Relaxed surfaces of TiGeO4 (Cmmm)

Miller indices refer to the conventional cell with roughly a = 6.3 Å, b = 6.3 Å, c = 2.9 Å. A slab's termination, or an adsorbate's site, needn't be the most stable one. Unless it was free, the lattice is the bulk crystal's, which may come from another functional.

A (010) slab (5 Ge, 20 O and 5 Ti atoms), relaxed in r2SCAN+rVV10:
30
Lattice="2.8918 0 0 0 6.4019 0 0 0 29.985" pbc="T T F"
O 1.446 0 7.373
Ti 0 0 8.466
O 0 2.037 8.455
O 0 4.365 8.455
Ge 1.446 3.201 8.753
O 1.446 0 9.9
O 1.446 3.201 10.54
Ge 1.446 0 11.737
O 0 1.239 11.816
O 0 5.163 11.816
Ti 0 3.201 11.863
O 1.446 3.201 13.09
O 1.446 0 13.707
Ti 0 0 14.992
O 0 1.991 14.992
Ge 1.446 3.201 14.992
O 0 4.411 14.992
O 1.446 0 16.278
O 1.446 3.201 16.895
Ti 0 3.201 18.122
Ge 1.446 0 18.248
O 0 1.239 18.169
O 0 5.163 18.169
O 1.446 3.201 19.445
O 1.446 0 20.085
Ge 1.446 3.201 21.232
Ti 0 0 21.519
O 0 2.037 21.53
O 0 4.365 21.53
O 1.446 0 22.612

A (110) slab (3 Ge, 12 O and 3 Ti atoms), relaxed in r2SCAN+rVV10 with the first 6 atoms held:
18
Lattice="2.8918 0 0 0 4.5142 0 0 0 27.7502" pbc="T T F"
O 0 3.109 11.864
Ge 1.446 2.244 12.724
O 0 1.38 13.584
O 1.446 3.589 14.076
Ti 0 4.489 14.981
O 1.446 0.875 15.886
O 0 2.889 7.229
Ge 1.446 2.363 8.197
O 0 1.273 8.984
O 1.446 3.56 9.58
Ti 0 0.014 10.451
O 1.446 0.903 11.349
O 0 3.076 16.384
Ge 1.446 2.23 17.243
O 0 1.268 18.06
O 1.446 3.382 18.656
Ti 0 0.024 19.444
O 1.446 0.532 20.438

A (010) slab (7 Ge, 28 O and 7 Ti atoms), relaxed in r2SCAN+rVV10 with the first 8 atoms held:
42
Lattice="2.8918 0 0 0 6.4019 0 0 0 36.3511" pbc="T T F"
O 1.446 0 16.269
O 1.446 3.201 16.899
Ge 1.446 0 18.176
O 0 1.219 18.176
Ti 0 3.201 18.176
O 0 5.183 18.176
O 1.446 3.201 19.452
O 1.446 0 20.082
O 1.446 0 7.359
Ti 0 0 8.452
O 0 2.037 8.458
O 0 4.365 8.458
Ge 1.446 3.201 8.761
O 1.446 0 9.886
O 1.446 3.201 10.547
Ge 1.446 0 11.717
O 0 1.237 11.809
O 0 5.165 11.809
Ti 0 3.201 11.876
O 1.446 3.201 13.098
O 1.446 0 13.699
Ti 0 0 14.966
O 0 1.987 14.992
Ge 1.446 3.201 15.022
O 0 4.415 14.992
Ge 1.446 3.201 21.329
Ti 0 0 21.385
O 0 1.987 21.359
O 0 4.415 21.359
O 1.446 0 22.652
O 1.446 3.201 23.253
O 0 1.237 24.542
Ti 0 3.201 24.476
O 0 5.165 24.542
Ge 1.446 0 24.634
O 1.446 3.201 25.804
O 1.446 0 26.465
Ge 1.446 3.201 27.59
Ti 0 0 27.899
O 0 2.037 27.893
O 0 4.365 27.893
O 1.446 0 28.992
